Relaxed structures: amorphous C90H10 at 2.326 g/cm³

A learned potential made each cell by melting and quenching, and DFT then relaxed it at 0 K.

A cell of the glass, at a fixed density (C99H12), relaxed in r2SCAN+rVV10:
111
Lattice="9.5006 0 0 0 9.5006 0 0 0 9.5006" pbc="T T T"
C 3.255 6.898 0.025
H 2.708 4.93 0.119
H 5.845 9.015 0.116
C 7.483 3.837 0.237
H 6.477 6.541 0.233
C 4.052 3.249 0.306
C 0.374 5.392 0.296
C 3.979 8.037 0.567
C 3.129 5.745 0.687
C 0.039 6.729 0.808
C 0.595 4.032 0.878
C 8.254 0.141 0.956
C 8.144 1.58 1.075
H 2.609 0.782 1.437
C 7.182 4.136 1.544
H 4.889 1.57 1.562
C 4.091 3.915 1.717
H 6.701 5.086 1.743
C 3.792 5.3 1.862
C 3.627 8.515 1.979
C 7.513 8.819 1.969
C 2.965 0.159 2.249
C 0.702 3.693 2.211
C 9.228 6.907 2.183
C 8.185 2.097 2.384
C 5.252 1.956 2.507
C 8.098 7.622 2.53
C 7.569 3.358 2.649
C 6.343 9.188 2.636
C 4.979 3.334 2.67
C 0.905 2.326 2.871
C 4.271 6.131 2.947
C 6.016 1.027 3.218
C 9.325 1.503 3.159
C 0.766 4.681 3.239
C 4.161 7.704 3.158
C 0.237 6.115 3.377
C 5.602 8.163 3.392
C 5.643 4.244 3.643
C 2.526 0.641 3.66
C 2.1 2.106 3.688
C 7.646 7.17 3.835
C 7.027 3.905 3.879
C 5.077 5.528 3.921
C 1.292 9.251 4.003
C 9.486 0.298 4.051
C 1.677 4.411 4.244
C 1.392 6.706 4.186
C 6.306 7.446 4.291
C 1.849 7.977 4.333
C 8.564 6.345 4.395
C 2.421 3.2 4.466
C 6.415 1.155 4.57
C 3.374 8.074 4.593
C 3.406 0.081 4.795
C 2.093 5.635 4.809
H 5.921 1.964 5.102
C 7.686 4.018 5.136
C 5.464 6.493 5.09
C 8.543 9.336 5.089
H 9.078 2.352 5.174
C 7.274 0.347 5.372
C 3.328 3.298 5.605
C 3.241 5.728 5.557
C 8.567 3.142 5.698
C 3.991 7.031 5.656
C 8.523 6.167 5.833
C 3.66 0.8 5.906
C 3.863 4.56 6.05
C 7.458 5.145 6.168
C 3.689 2.178 6.262
C 6.05 5.816 6.32
C 9.123 8.593 6.272
H 0.8 0.85 6.401
C 5.164 4.612 6.63
C 9.016 7.244 6.635
C 6.638 0.286 6.804
C 0.464 0.061 7.09
C 8.595 3.264 7.189
C 6.013 3.667 7.219
C 4.001 7.302 7.169
C 5.407 9.189 7.242
C 4.119 0.471 7.344
H 1.244 3.72 7.331
C 7.416 4.224 7.377
C 6.853 1.476 7.563
C 4.331 1.98 7.623
C 5.756 2.372 7.618
C 6.096 6.64 7.641
C 1.715 8.869 7.572
H 2.715 5.75 7.846
C 1.648 7.533 7.768
C 5.211 7.848 7.83
C 0.34 3.917 7.922
C 0.236 6.889 7.942
C 2.774 0.247 7.997
C 8.226 1.926 8.034
C 2.905 6.805 8.059
C 9.37 0.775 8.312
C 0.291 5.388 8.424
C 2.333 1.44 8.741
C 7.258 4.787 8.723
C 6.62 6.041 8.78
C 0.983 1.707 8.934
C 3.513 2.358 8.913
C 0.36 3.057 9.265
C 9.293 7.654 9.252
C 5.058 8.345 9.289
C 8.254 2.569 9.446
H 4.974 3.639 9.361
C 8.932 9.094 9.356

A cell of the glass, at a fixed density (C99H12), relaxed in r2SCAN+rVV10:
111
Lattice="9.5006 0 0 0 9.5006 0 0 0 9.5006" pbc="T T T"
C 6.532 9.201 0.021
C 4.049 8.382 0.081
C 5.138 3.87 0.169
C 2.756 4.413 0.173
C 9.348 1.821 0.326
C 8.801 0.42 0.368
H 2.077 5.202 0.449
C 1.78 7.493 0.362
C 4.125 4.748 0.637
C 5.212 9.019 0.646
C 2.291 1.955 0.665
C 2.796 8.414 0.663
C 7.202 2.862 0.783
C 7.518 0.184 0.895
C 2.576 3.272 1.125
C 6.002 3.376 1.172
C 9.111 6.784 1.215
C 6.683 6.463 1.393
C 0.853 7.431 1.439
C 8.499 2.543 1.598
H 8.907 4.691 1.705
C 4.417 5.5 1.724
C 2.401 1.145 1.766
C 2.46 9.153 1.908
C 5.07 9.309 2.037
C 5.808 5.737 2.146
C 7.959 6.84 2.06
C 9.049 3.759 2.217
C 7.34 0.539 2.278
C 1.179 8.404 2.397
C 2.865 3.309 2.544
C 5.894 3.499 2.601
C 8.38 1.491 2.658
C 3.779 9.408 2.659
C 3.523 5.684 2.845
C 6.147 0.196 2.898
C 2.872 1.907 2.913
H 5.949 2.566 3.142
C 6.153 4.69 3.174
H 4.709 7.354 3.344
C 0.217 3.763 3.395
C 2.954 4.519 3.371
C 7.996 7.127 3.435
C 3.678 1.007 3.63
C 9.384 1.419 3.615
C 3.823 6.819 3.645
C 0.411 8.551 3.553
C 0.833 4.885 3.971
C 0.559 2.567 4.114
C 0.82 6.21 4.07
C 9.365 7.293 4.183
C 0.205 0.215 4.26
C 5.771 0.069 4.358
C 6.839 7.207 4.351
H 6.887 2.683 4.504
C 6.563 4.724 4.571
C 4.606 1.011 4.716
C 2.16 4.695 4.691
C 3.217 7.075 4.833
C 6.047 8.279 4.875
C 1.972 6.281 5.038
C 6.8 5.989 5.114
C 6.7 3.479 5.22
C 1.357 2.461 5.267
H 8.459 1.968 5.408
H 4.338 3.834 5.463
C 0.373 0.273 5.683
C 4.435 1.793 5.84
C 2.21 3.606 5.808
H 8.839 4.576 5.846
C 0.082 7.511 5.77
H 7.989 8.885 5.757
C 3.913 7.583 5.993
C 5.276 7.778 6.004
C 1.203 1.299 6.105
C 3.744 3.168 6.113
C 1.254 6.932 6.191
C 8.2 2.241 6.409
C 8.893 8.74 6.353
C 7.001 2.968 6.532
C 6.871 6.126 6.539
H 5.083 1.52 6.669
C 8.885 4.902 6.874
C 5.922 6.965 7.021
C 1.768 4.194 7.219
C 3.383 7.433 7.318
C 7.802 5.585 7.41
C 2.051 7.116 7.418
H 6.28 9.117 7.351
C 9.075 2.088 7.466
C 0.923 1.547 7.551
C 3.975 3.607 7.556
C 0.566 4.842 7.584
C 8.367 8.868 7.801
C 6.477 3.146 7.852
C 7.005 9.043 8.146
H 1.938 9.259 8.083
C 2.808 4.074 8.16
C 5.195 3.536 8.287
C 1.086 0.331 8.422
C 5.534 6.919 8.388
C 4.275 7.501 8.487
C 8.613 2.373 8.692
C 0.551 5.786 8.687
C 1.525 6.791 8.692
C 7.698 5.947 8.811
C 9.297 9.238 8.787
C 7.369 2.837 8.908
C 1.287 1.605 9.153
C 6.543 6.487 9.373
C 8.95 6.054 9.499

A cell of the glass, at a fixed density (C95H10), relaxed in r2SCAN+rVV10:
105
Lattice="9.3667 0 0 0 9.3667 0 0 0 9.3667" pbc="T T T"
C 5.166 3.293 0.146
C 0.261 8.166 0.114
C 4.634 0.106 0.215
C 4.243 5.632 0.187
C 7.262 1.991 0.373
C 0.82 5.823 0.366
C 7.526 9.339 0.362
C 2.002 2.865 0.607
C 1.078 7.121 0.61
C 3.222 9.187 0.591
C 4.353 6.754 0.922
C 8.543 8.469 0.935
C 3.057 2.068 1.035
C 4.505 2.349 1.012
C 5.182 0.957 1.245
C 6.671 0.911 1.314
C 7.479 5.112 1.268
C 1.454 5.071 1.498
C 3.356 7.832 1.512
C 5.634 7.001 1.556
C 1.511 3.622 1.719
C 6.792 6.207 1.745
C 2.992 0.839 1.831
C 1.895 7.393 1.828
H 4.488 2.84 2.029
H 7.54 3.291 2.375
C 1.981 6.006 2.362
C 8.908 8.559 2.381
C 4.363 0.571 2.483
H 8.975 4.236 2.489
C 7.898 4.322 2.476
H 4.771 5.044 2.456
C 4.151 8.431 2.744
C 1.926 0.519 2.816
C 7.051 0.934 2.782
C 5.401 7.718 2.758
C 1.167 8.552 2.757
C 8.377 0.476 3.025
C 1.395 3.081 2.993
C 7.247 6.494 3.206
C 8.502 7.283 3.156
C 1.197 1.665 3.356
C 4.779 4.954 3.532
C 9.158 1.363 3.741
C 4.792 1.452 3.651
C 2.429 5.871 3.74
H 3.612 8.341 3.69
C 6.266 1.603 3.791
C 7.352 5.017 3.799
C 6.256 7.46 3.803
C 0.99 3.876 4.09
C 0.047 7.033 4.083
C 1.003 8.075 4.149
C 2.34 1.109 4.246
C 5.949 4.588 4.245
C 3.666 5.314 4.23
H 2.423 6.89 4.165
C 3.697 1.883 4.412
C 1.304 5.16 4.36
C 8.501 2.309 4.564
C 9.112 3.537 4.69
C 7.099 2.218 4.879
C 8.418 4.839 5.004
C 0.139 5.889 4.956
C 6.173 8.054 5.098
H 5.271 8.634 5.291
C 1.269 8.591 5.409
C 3.616 2.82 5.494
C 5.724 3.985 5.474
C 1.766 0.559 5.553
C 3.69 5.299 5.636
H 8.066 7.526 5.659
C 6.658 3.032 5.953
C 7.174 7.993 6.04
C 4.402 4.084 6.1
C 0.46 6.352 6.339
C 2.623 2.633 6.388
C 1.204 7.51 6.433
C 8.257 4.732 6.507
C 1.71 1.559 6.568
C 3.495 6.379 6.562
C 7.431 3.766 7.034
C 2.505 7.336 6.958
H 5.664 6.299 7.084
C 4.718 6.811 7.181
C 9.212 5.468 7.283
C 7.439 8.433 7.379
H 8.507 8.366 7.54
C 2.807 3.381 7.595
C 4.004 4.03 7.601
C 4.492 7.994 7.839
C 3.081 8.255 7.837
C 1.118 1.92 7.887
C 7.238 3.933 8.404
C 1.83 2.955 8.519
C 6.753 8.846 8.495
C 0.209 1.045 8.593
C 5.323 8.838 8.608
C 9.164 5.382 8.73
C 2.37 9.033 8.728
C 0.879 9.171 8.75
C 4.499 4.496 8.919
C 8.321 1.234 9.2
C 6.47 3.04 9.224
C 7.973 4.819 9.227
